Relaxed structures: amorphous Al0.8Sr0.2O1.4 on GaN

The learned potential PET-MAD made the insulator by melting and quenching. DFT then relaxed each cell, the stacks only partly.

A periodic stack with two interfaces, and hydrogen caps where the channel is cut (Al40Ga120H18N120O79Sr10), relaxed in r2SCAN:
387
Lattice="9.5674 5.5237 0 -9.5674 5.5237 0 0 0 47.2665" pbc="T T T"
Ga -1.589 2.801 0.042
Ga -4.743 8.295 0.014
Ga 4.771 8.272 0.03
Ga 0.013 0.035 0.075
Ga -3.237 5.529 0.071
Ga -1.584 8.242 0.069
N -1.609 4.638 0.62
N 1.619 4.605 0.562
N 4.821 4.609 0.626
N 3.184 7.331 0.623
N -6.334 7.362 0.647
N -1.57 10.107 0.622
N 1.588 10.112 0.628
N -3.173 1.869 0.666
N 0.049 1.912 0.66
N -4.828 4.611 0.665
N -0.003 7.312 0.666
N -3.195 7.365 0.686
Ga -3.189 1.846 2.599
Ga 0.011 1.859 2.599
Ga -4.795 4.603 2.604
Ga -1.592 4.611 2.59
Ga 1.601 4.605 2.552
Ga 4.787 4.608 2.574
Ga -6.372 7.363 2.596
Ga -3.194 7.368 2.619
Ga 0.003 7.355 2.595
Ga 3.185 7.354 2.569
Ga -1.595 10.125 2.59
Ga 1.597 10.12 2.586
N 0 0 3.237
N -4.784 2.762 3.237
N -1.595 2.762 3.237
N 1.595 2.762 3.237
N 4.784 2.762 3.237
N -6.378 5.524 3.237
N -3.189 5.524 3.237
N 0 5.524 3.237
N 3.189 5.524 3.237
N 6.378 5.524 3.237
N -1.595 8.286 3.237
N 1.595 8.286 3.237
Ga 0 0 5.194
Ga -4.784 2.762 5.194
Ga -1.595 2.762 5.194
Ga 1.595 2.762 5.194
Ga 4.784 2.762 5.194
Ga -6.378 5.524 5.194
Ga -3.189 5.524 5.194
Ga 0 5.524 5.194
Ga 3.189 5.524 5.194
Ga 6.378 5.524 5.194
Ga -1.595 8.286 5.194
Ga 1.595 8.286 5.194
N -3.189 1.841 5.834
N 0 1.841 5.834
N 3.189 1.841 5.834
N -7.973 4.603 5.834
N -4.784 4.603 5.834
N -1.595 4.603 5.834
N 1.595 4.603 5.834
N 4.784 4.603 5.834
N 7.973 4.603 5.834
N -3.189 7.365 5.834
N 0 7.365 5.834
N 3.189 7.365 5.834
Ga -3.189 1.841 7.792
Ga 0 1.841 7.792
Ga 3.189 1.841 7.792
Ga -7.973 4.603 7.792
Ga -4.784 4.603 7.792
Ga -1.595 4.603 7.792
Ga 1.595 4.603 7.792
Ga 4.784 4.603 7.792
Ga 7.973 4.603 7.792
Ga -3.189 7.365 7.792
Ga 0 7.365 7.792
Ga 3.189 7.365 7.792
N 0 0 8.432
N -4.784 2.762 8.432
N -1.595 2.762 8.432
N 1.595 2.762 8.432
N 4.784 2.762 8.432
N -6.378 5.524 8.432
N -3.189 5.524 8.432
N 0 5.524 8.432
N 3.189 5.524 8.432
N 6.378 5.524 8.432
N -1.595 8.286 8.432
N 1.595 8.286 8.432
Ga 0 0 10.389
Ga -4.784 2.762 10.389
Ga -1.595 2.762 10.389
Ga 1.595 2.762 10.389
Ga 4.784 2.762 10.389
Ga -6.378 5.524 10.389
Ga -3.189 5.524 10.389
Ga 0 5.524 10.389
Ga 3.189 5.524 10.389
Ga 6.378 5.524 10.389
Ga -1.595 8.286 10.389
Ga 1.595 8.286 10.389
N -3.189 1.841 11.029
N 0 1.841 11.029
N 3.189 1.841 11.029
N -7.973 4.603 11.029
N -4.784 4.603 11.029
N -1.595 4.603 11.029
N 1.595 4.603 11.029
N 4.784 4.603 11.029
N 7.973 4.603 11.029
N -3.189 7.365 11.029
N 0 7.365 11.029
N 3.189 7.365 11.029
H -3.189 1.841 12.049
H 0 1.841 12.049
H 3.189 1.841 12.049
H -7.973 4.603 12.049
H -1.595 4.603 12.049
H 4.784 4.603 12.049
H -3.189 7.365 12.049
H 0 7.365 12.049
H 3.189 7.365 12.049
H -3.189 1.841 16.009
H 0 1.841 16.009
H 3.189 1.841 16.009
H -7.973 4.603 16.009
H -1.595 4.603 16.009
H 4.784 4.603 16.009
H -3.189 7.365 16.009
H 0 7.365 16.009
H 3.189 7.365 16.009
N -3.189 1.841 17.029
N 0 1.841 17.029
N 3.189 1.841 17.029
N -7.973 4.603 17.029
N -4.784 4.603 17.029
N -1.595 4.603 17.029
N 1.595 4.603 17.029
N 4.784 4.603 17.029
N 7.973 4.603 17.029
N -3.189 7.365 17.029
N 0 7.365 17.029
N 3.189 7.365 17.029
Ga 0 0 17.669
Ga -4.784 2.762 17.669
Ga -1.595 2.762 17.669
Ga 1.595 2.762 17.669
Ga 4.784 2.762 17.669
Ga -6.378 5.524 17.669
Ga -3.189 5.524 17.669
Ga 0 5.524 17.669
Ga 3.189 5.524 17.669
Ga 6.378 5.524 17.669
Ga -1.595 8.286 17.669
Ga 1.595 8.286 17.669
N 0 0 19.626
N -4.784 2.762 19.626
N -1.595 2.762 19.626
N 1.595 2.762 19.626
N 4.784 2.762 19.626
N -6.378 5.524 19.626
N -3.189 5.524 19.626
N 0 5.524 19.626
N 3.189 5.524 19.626
N 6.378 5.524 19.626
N -1.595 8.286 19.626
N 1.595 8.286 19.626
Ga -3.189 1.841 20.266
Ga 0 1.841 20.266
Ga 3.189 1.841 20.266
Ga -7.973 4.603 20.266
Ga -4.784 4.603 20.266
Ga -1.595 4.603 20.266
Ga 1.595 4.603 20.266
Ga 4.784 4.603 20.266
Ga 7.973 4.603 20.266
Ga -3.189 7.365 20.266
Ga 0 7.365 20.266
Ga 3.189 7.365 20.266
N -3.189 1.841 22.223
N 0 1.841 22.223
N 3.189 1.841 22.223
N -7.973 4.603 22.223
N -4.784 4.603 22.223
N -1.595 4.603 22.223
N 1.595 4.603 22.223
N 4.784 4.603 22.223
N 7.973 4.603 22.223
N -3.189 7.365 22.223
N 0 7.365 22.223
N 3.189 7.365 22.223
Ga 0 0 22.863
Ga -4.784 2.762 22.863
Ga -1.595 2.762 22.863
Ga 1.595 2.762 22.863
Ga 4.784 2.762 22.863
Ga -6.378 5.524 22.863
Ga -3.189 5.524 22.863
Ga 0 5.524 22.863
Ga 3.189 5.524 22.863
Ga 6.378 5.524 22.863
Ga -1.595 8.286 22.863
Ga 1.595 8.286 22.863
N 0 0 24.82
N -4.784 2.762 24.82
N -1.595 2.762 24.82
N 1.595 2.762 24.82
N 4.784 2.762 24.82
N -6.378 5.524 24.82
N -3.189 5.524 24.82
N 0 5.524 24.82
N 3.189 5.524 24.82
N 6.378 5.524 24.82
N -1.595 8.286 24.82
N 1.595 8.286 24.82
Ga -3.181 1.844 25.468
Ga -0.006 1.841 25.469
Ga 3.187 1.842 25.46
Ga -4.782 4.599 25.475
Ga -1.595 4.6 25.453
Ga 1.599 4.601 25.473
Ga 4.776 4.611 25.474
Ga -3.19 7.368 25.486
Ga -0.007 7.37 25.461
Ga 3.188 7.373 25.456
Ga -1.593 10.118 25.458
Ga 1.588 10.125 25.484
N -3.148 1.835 27.417
N -0.014 1.838 27.427
N 3.171 1.849 27.412
N -4.788 4.586 27.419
N -1.592 4.597 27.387
N -3.232 7.376 27.449
N -0.03 7.356 27.393
N 3.174 7.399 27.377
N -1.601 10.091 27.378
N 1.602 4.588 27.453
N 4.746 4.638 27.451
N 1.562 10.129 27.461
Ga 4.746 2.785 28.021
Ga -6.375 5.504 28.043
Ga -0.012 5.528 27.991
Ga 6.405 5.519 28.012
Ga 1.572 2.741 28.057
Ga -1.597 2.784 28.069
Ga -3.203 5.512 28.063
Ga 9.506 5.508 28.051
Ga 3.158 5.601 28.069
Ga -1.608 8.259 28.127
Ga 1.562 8.269 28.052
Ga 4.796 8.266 28.073
O 6.444 5.135 29.818
O -2.899 5.421 29.835
O 4.97 7.996 29.821
O 0.045 5.488 29.881
O -6.366 5.694 29.854
O 9.152 5.669 29.909
O 2.993 5.9 29.936
O 1.463 8.071 29.872
O -1.635 8.329 29.93
O 1.511 2.378 29.959
O 4.397 2.925 29.977
O -1.222 3.004 29.96
Al -0.084 1.779 30.612
Al -1.465 4.728 30.553
Al 1.353 6.456 30.613
Al -6.488 7.278 30.588
Al 5.181 4.353 30.759
Al -1.669 9.834 30.794
Al 4.103 7.082 30.946
Sr 1.92 9.782 31.441
Sr -3.559 6.844 31.778
O 4.606 5.608 31.862
O 6.388 3.87 31.989
O -1.65 5.228 32.17
O -0.55 9.824 32.205
O 0.039 1.538 32.327
O 1.519 6.541 32.314
O -6.22 6.96 32.253
O 3.605 8.126 32.27
Al 5.69 5.126 33.273
Al 8.935 5.703 33.269
Al 2.887 6.87 33.478
O 7.236 6.01 33.677
Al -2.047 4.951 33.856
Sr 1.821 2.257 33.95
O -2.82 3.373 33.989
Sr -0.334 7.922 33.99
O -3.465 6.016 34.12
Sr -5.145 4.073 34.212
O 4.799 6.659 34.234
O 5.067 4.037 34.465
O 2.144 8.183 34.484
O -9.096 5.413 34.571
O 2.523 5.373 34.595
Al 6.454 7.319 34.618
O -0.597 5.525 34.677
Al 0.92 5.262 35.492
Al 4.001 4.915 35.573
O -1.647 8.708 35.819
Sr -3.818 7.707 35.879
O 0.891 3.585 36.004
O -7.466 6.678 36.221
Al 2.213 8.007 36.225
O -2.862 1.984 36.319
Al -8.639 5.375 36.286
O 3.915 8.495 36.539
O 3.646 3.473 36.596
O 1.258 6.596 36.616
Al 2.135 2.737 36.983
O 4.532 5.904 36.967
O 1.718 9.485 37.09
Al 5.298 7.65 37.34
Al -1.5 9.498 37.327
O 9.066 5.454 37.38
Sr -0.95 2.73 37.616
Al -6.07 3.927 38.147
O 6.335 3.93 38.141
O -4.211 3.91 38.278
O -1.469 4.953 38.309
O 1.394 2.781 38.533
Al 5.172 5.196 38.452
O -1.063 8.424 38.694
O -6.485 5.454 38.941
Sr 0.406 6.408 38.878
O 5.722 6.854 38.922
Al -3.02 4.984 39.045
O -3.792 6.705 39.034
O 3.127 7.961 39.115
Al -2.699 8.145 39.354
Sr 0.702 10.338 39.624
Al -5.457 6.492 39.879
O 4.306 5.149 40.08
Al 4.333 7.071 40.057
Al 1.458 2.884 40.25
O 3.358 2.518 40.502
O 0.604 4.378 40.724
O 0.473 1.537 40.835
O -2.622 4.594 40.762
O -1.133 6.74 40.896
O -3.306 8.668 40.949
Al 4.534 3.717 41.238
O -4.975 5.471 41.217
Al -0.935 4.998 41.273
O -0.699 9.587 41.508
O 4.533 7.807 41.595
Al -5.677 3.914 41.848
O 2.183 9.274 41.849
Al -1.622 8.068 41.957
Al -3.361 5.314 42.265
Al -0.153 1.326 42.437
Al 0.657 9.444 42.637
O 4.119 3.996 42.926
O -1.483 4.688 42.959
O -2.969 6.983 43.025
O -1.763 1.124 43.107
O -8.629 5.614 43.229
O -0.236 7.963 43.249
O -4.564 4.358 43.259
O 0.435 2.573 43.628
Sr 5.03 6.646 43.77
Al -0.6 3.924 44.268
Al 1.503 1.097 44.614
Al 3.641 3.668 44.595
Al -3.231 7.236 44.746
Al -1.501 1.146 44.816
Al -0.093 7.212 44.803
Al -5.023 4.604 44.908
O -0.081 5.414 45.267
O -6.541 5.522 45.331
O 2.279 2.619 45.358
O -1.503 2.871 45.436
O 3.496 5.237 45.356
O -4.527 8.304 45.369
O -4.935 2.975 45.504
O -3.673 5.666 45.499
O 6.686 5.845 45.481
O -1.695 7.716 45.521
O 1.258 8.024 45.483
O 0.044 0.546 45.562
Ga 3.233 5.523 47.143
Ga 1.69 2.773 47.214
Ga 0.008 5.494 47.212
Ga 6.405 5.547 47.247
Ga 1.59 8.251 47.225
Ga -6.418 5.534 47.257

A periodic stack with two interfaces, and hydrogen caps where the channel is cut (Al40Ga120H18N120O79Sr10), relaxed in r2SCAN:
387
Lattice="9.5674 5.5237 0 -9.5674 5.5237 0 0 0 47.3113" pbc="T T T"
Ga 9.512 5.5 0.034
Ga 1.617 8.28 0.036
Ga 1.636 2.749 0.054
Ga 6.399 5.476 0.066
Ga -1.6 8.223 0.122
Ga 3.208 5.532 0.163
N -1.589 4.607 0.516
N -3.091 1.794 0.646
N 0.029 1.829 0.623
N -4.803 4.574 0.614
N -3.234 7.305 0.616
N 1.57 10.13 0.606
N 1.59 4.595 0.666
N 4.791 4.584 0.691
N 0.029 7.323 0.668
N -6.351 7.364 0.653
N 3.248 7.388 0.663
N -1.598 10.078 0.723
Ga -1.601 4.605 2.537
Ga -3.174 1.838 2.586
Ga -0.002 1.84 2.584
Ga -7.975 4.607 2.578
Ga -4.785 4.6 2.557
Ga 1.587 4.602 2.617
Ga 4.79 4.595 2.626
Ga -3.206 7.348 2.575
Ga -6.37 7.364 2.594
Ga 0.007 7.356 2.611
Ga 3.204 7.38 2.601
Ga -1.596 10.125 2.633
N 0 0 3.237
N -4.784 2.762 3.237
N -1.595 2.762 3.237
N 1.595 2.762 3.237
N 4.784 2.762 3.237
N -6.378 5.524 3.237
N -3.189 5.524 3.237
N 0 5.524 3.237
N 3.189 5.524 3.237
N 6.378 5.524 3.237
N -1.595 8.286 3.237
N 1.595 8.286 3.237
Ga 0 0 5.194
Ga -4.784 2.762 5.194
Ga -1.595 2.762 5.194
Ga 1.595 2.762 5.194
Ga 4.784 2.762 5.194
Ga -6.378 5.524 5.194
Ga -3.189 5.524 5.194
Ga 0 5.524 5.194
Ga 3.189 5.524 5.194
Ga 6.378 5.524 5.194
Ga -1.595 8.286 5.194
Ga 1.595 8.286 5.194
N -3.189 1.841 5.835
N 0 1.841 5.835
N 3.189 1.841 5.835
N -7.973 4.603 5.835
N -4.784 4.603 5.835
N -1.595 4.603 5.835
N 1.595 4.603 5.835
N 4.784 4.603 5.835
N 7.973 4.603 5.835
N -3.189 7.365 5.835
N 0 7.365 5.835
N 3.189 7.365 5.835
Ga -3.189 1.841 7.791
Ga 0 1.841 7.791
Ga 3.189 1.841 7.791
Ga -7.973 4.603 7.791
Ga -4.784 4.603 7.791
Ga -1.595 4.603 7.791
Ga 1.595 4.603 7.791
Ga 4.784 4.603 7.791
Ga 7.973 4.603 7.791
Ga -3.189 7.365 7.791
Ga 0 7.365 7.791
Ga 3.189 7.365 7.791
N 0 0 8.432
N -4.784 2.762 8.432
N -1.595 2.762 8.432
N 1.595 2.762 8.432
N 4.784 2.762 8.432
N -6.378 5.524 8.432
N -3.189 5.524 8.432
N 0 5.524 8.432
N 3.189 5.524 8.432
N 6.378 5.524 8.432
N -1.595 8.286 8.432
N 1.595 8.286 8.432
Ga 0 0 10.389
Ga -4.784 2.762 10.389
Ga -1.595 2.762 10.389
Ga 1.595 2.762 10.389
Ga 4.784 2.762 10.389
Ga -6.378 5.524 10.389
Ga -3.189 5.524 10.389
Ga 0 5.524 10.389
Ga 3.189 5.524 10.389
Ga 6.378 5.524 10.389
Ga -1.595 8.286 10.389
Ga 1.595 8.286 10.389
N -3.189 1.841 11.029
N 0 1.841 11.029
N 3.189 1.841 11.029
N -7.973 4.603 11.029
N -4.784 4.603 11.029
N -1.595 4.603 11.029
N 1.595 4.603 11.029
N 4.784 4.603 11.029
N 7.973 4.603 11.029
N -3.189 7.365 11.029
N 0 7.365 11.029
N 3.189 7.365 11.029
H -3.189 1.841 12.049
H 0 1.841 12.049
H 3.189 1.841 12.049
H -7.973 4.603 12.049
H -1.595 4.603 12.049
H 4.784 4.603 12.049
H -3.189 7.365 12.049
H 0 7.365 12.049
H 3.189 7.365 12.049
H -3.189 1.841 16.009
H 0 1.841 16.009
H 3.189 1.841 16.009
H -7.973 4.603 16.009
H -1.595 4.603 16.009
H 4.784 4.603 16.009
H -3.189 7.365 16.009
H 0 7.365 16.009
H 3.189 7.365 16.009
N -3.189 1.841 17.029
N 0 1.841 17.029
N 3.189 1.841 17.029
N -7.973 4.603 17.029
N -4.784 4.603 17.029
N -1.595 4.603 17.029
N 1.595 4.603 17.029
N 4.784 4.603 17.029
N 7.973 4.603 17.029
N -3.189 7.365 17.029
N 0 7.365 17.029
N 3.189 7.365 17.029
Ga 0 0 17.669
Ga -4.784 2.762 17.669
Ga -1.595 2.762 17.669
Ga 1.595 2.762 17.669
Ga 4.784 2.762 17.669
Ga -6.378 5.524 17.669
Ga -3.189 5.524 17.669
Ga 0 5.524 17.669
Ga 3.189 5.524 17.669
Ga 6.378 5.524 17.669
Ga -1.595 8.286 17.669
Ga 1.595 8.286 17.669
N 0 0 19.626
N -4.784 2.762 19.626
N -1.595 2.762 19.626
N 1.595 2.762 19.626
N 4.784 2.762 19.626
N -6.378 5.524 19.626
N -3.189 5.524 19.626
N 0 5.524 19.626
N 3.189 5.524 19.626
N 6.378 5.524 19.626
N -1.595 8.286 19.626
N 1.595 8.286 19.626
Ga -3.189 1.841 20.266
Ga 0 1.841 20.266
Ga 3.189 1.841 20.266
Ga -7.973 4.603 20.266
Ga -4.784 4.603 20.266
Ga -1.595 4.603 20.266
Ga 1.595 4.603 20.266
Ga 4.784 4.603 20.266
Ga 7.973 4.603 20.266
Ga -3.189 7.365 20.266
Ga 0 7.365 20.266
Ga 3.189 7.365 20.266
N -3.189 1.841 22.223
N 0 1.841 22.223
N 3.189 1.841 22.223
N -7.973 4.603 22.223
N -4.784 4.603 22.223
N -1.595 4.603 22.223
N 1.595 4.603 22.223
N 4.784 4.603 22.223
N 7.973 4.603 22.223
N -3.189 7.365 22.223
N 0 7.365 22.223
N 3.189 7.365 22.223
Ga 0 0 22.863
Ga -4.784 2.762 22.863
Ga -1.595 2.762 22.863
Ga 1.595 2.762 22.863
Ga 4.784 2.762 22.863
Ga -6.378 5.524 22.863
Ga -3.189 5.524 22.863
Ga 0 5.524 22.863
Ga 3.189 5.524 22.863
Ga 6.378 5.524 22.863
Ga -1.595 8.286 22.863
Ga 1.595 8.286 22.863
N 0 0 24.82
N -4.784 2.762 24.82
N -1.595 2.762 24.82
N 1.595 2.762 24.82
N 4.784 2.762 24.82
N -6.378 5.524 24.82
N -3.189 5.524 24.82
N 0 5.524 24.82
N 3.189 5.524 24.82
N 6.378 5.524 24.82
N -1.595 8.286 24.82
N 1.595 8.286 24.82
Ga -3.181 1.844 25.429
Ga 0 1.851 25.447
Ga 7.967 4.605 25.447
Ga -7.96 4.6 25.473
Ga -4.791 4.616 25.464
Ga -1.596 4.617 25.468
Ga 1.584 4.614 25.503
Ga 4.779 4.607 25.486
Ga -6.382 7.353 25.494
Ga -3.196 7.371 25.482
Ga 0 7.367 25.471
Ga 3.19 7.354 25.454
N -3.157 1.874 27.363
N -0.019 1.877 27.38
N -4.806 4.622 27.405
N 7.945 4.634 27.376
N -1.615 4.663 27.411
N -6.404 7.334 27.439
N 3.216 7.338 27.394
N -3.208 7.404 27.44
N -0.008 7.407 27.43
N 1.613 10.103 27.421
N 4.775 4.637 27.458
N 1.542 4.658 27.476
Ga -4.751 2.77 27.925
Ga 0.018 0.022 27.958
Ga -1.579 2.82 27.993
Ga 6.376 5.58 28.015
Ga -1.608 8.333 28.035
Ga 1.612 8.258 28.036
Ga 1.558 2.767 28.071
Ga 4.75 2.772 28.1
Ga 3.17 5.521 28.119
Ga -3.244 5.563 28.073
Ga -0.069 5.605 28.134
Ga -6.391 5.503 28.17
O 9.502 5.522 29.742
O 2.031 7.918 29.835
O 4.921 8.205 29.805
O 1.548 2.79 29.871
O 4.464 2.849 29.881
O -1.836 3.094 29.854
O -3.276 5.578 29.908
O 6.682 5.899 29.884
O -1.567 8.618 29.879
O -6.367 5.087 30.017
O 3.043 5.284 30.032
O -0.595 5.897 29.964
Al 8.062 4.843 30.426
Al 3.408 8.937 30.471
Al -3.132 2.041 30.591
Al 2.978 3.503 30.595
Al -1.877 4.74 30.561
Al 2.399 6.586 31.061
Al -1.305 7.282 31.15
Sr 1.145 0.88 31.636
Sr -4.621 6.838 31.682
O 3.336 7.913 31.907
O 8.37 5.125 32.091
O -1.858 5.552 32.135
O -2.909 2.526 32.199
O 2.972 2.748 32.158
O -0.026 8.036 32.209
O -2.531 8.069 32.27
O 1.629 5.763 32.384
Al -1.333 9.182 32.942
O -6.672 4.773 33.276
Al 0.874 7.007 33.336
Al 3.369 8.604 33.573
Al -3.079 2.527 33.924
Al -1.934 5.672 33.877
O 0.779 1.081 34.149
Sr 2.481 3.658 34.255
O -0.447 6.49 34.389
O 2.009 7.8 34.356
O 4.834 8.239 34.376
O -2.356 4.145 34.645
Al -7.27 5.754 34.608
O -1.053 9.424 34.691
O 4.89 3.685 34.823
O 7.363 6.793 34.845
O -2.827 6.915 34.913
O -5.95 6.821 35.029
Al -0.348 0.243 35.323
Al -4.434 7.555 35.383
Al -1.262 7.792 35.396
O -8.22 4.995 35.951
Al -2.395 4.268 36.436
Al 4.867 4.373 36.413
O 3.186 4.889 36.642
Al 6.98 6.694 36.576
Sr 1.914 7.861 36.715
O -0.538 7.581 36.913
O -0.917 0.742 36.96
O -3.22 2.807 37.097
O -0.899 4.697 37.087
O -4.132 8.15 37.096
O 5.967 5.421 37.225
O -6.113 4.077 37.267
O -3.661 5.329 37.259
Al -7.464 5.169 37.561
Al -4.523 3.869 37.854
Al -0.559 6.15 37.921
O 2.151 1.276 38.141
Al -3.715 6.823 38.241
Al 2.707 5.287 38.267
O 1.111 6.019 38.559
O 1.125 9.761 38.693
O 3.842 6.487 38.944
O -2.042 6.643 38.961
Sr -0.116 1.049 39.322
Al 2.946 2.202 39.379
O 3.109 3.969 39.353
O -4.944 7.067 39.489
O -4.613 3.725 39.585
Sr 5.514 4.649 39.607
Al 4.124 7.798 40.066
Al 1.135 9.024 40.25
O 1.758 2.072 40.699
Al -1.599 6.848 40.67
O 2.519 8.074 40.716
O -0.494 8.248 40.701
O 7.515 5.323 40.873
O -1.482 2.516 41.031
Sr 1.733 5.623 41.147
O -0.675 5.448 41.252
O 5.186 7.053 41.341
O 0.765 10.272 41.45
Sr -4.726 5.565 41.474
Al 6.992 6.831 41.717
O -2.924 7.043 41.73
Al -0.916 9.751 41.688
Al -1.13 3.916 42
Al 1.527 2.047 42.399
O 0.551 3.657 42.913
Al 4.22 7.142 42.947
O -6.425 7.303 43.071
O -2.398 4.241 43.162
O 2.412 6.897 43.213
O -5.106 3.409 43.259
O 4.604 5.434 43.281
O -1.287 9.316 43.306
O 7.278 6.72 43.415
O 0.58 1.078 43.474
Sr -1.884 6.66 43.847
Sr 1.873 9.837 43.753
Al -3.696 3.835 44.348
Al -0.876 1.3 44.364
Al 0.461 3.751 44.702
Al 3.167 1.891 44.797
Al 4.663 4.733 44.827
Al 1.961 6.529 44.845
Al -1.788 9.774 44.888
O -3.403 5.357 45.321
O 0.476 5.46 45.284
O -0.908 2.819 45.376
O 4.477 2.985 45.397
O 1.8 2.895 45.474
O 8.92 5.479 45.543
O -6.542 5.812 45.482
O 1.657 8.091 45.54
O -4.051 2.637 45.567
O 6.268 4.971 45.561
O 3.279 5.589 45.616
O -1.641 8.225 45.643
Ga -3.258 5.484 47.142
Ga -4.689 2.731 47.245
Ga -1.551 2.751 47.215
Ga 4.794 2.77 47.293
Ga -6.382 5.515 47.277
Ga 0.038 5.529 47.289
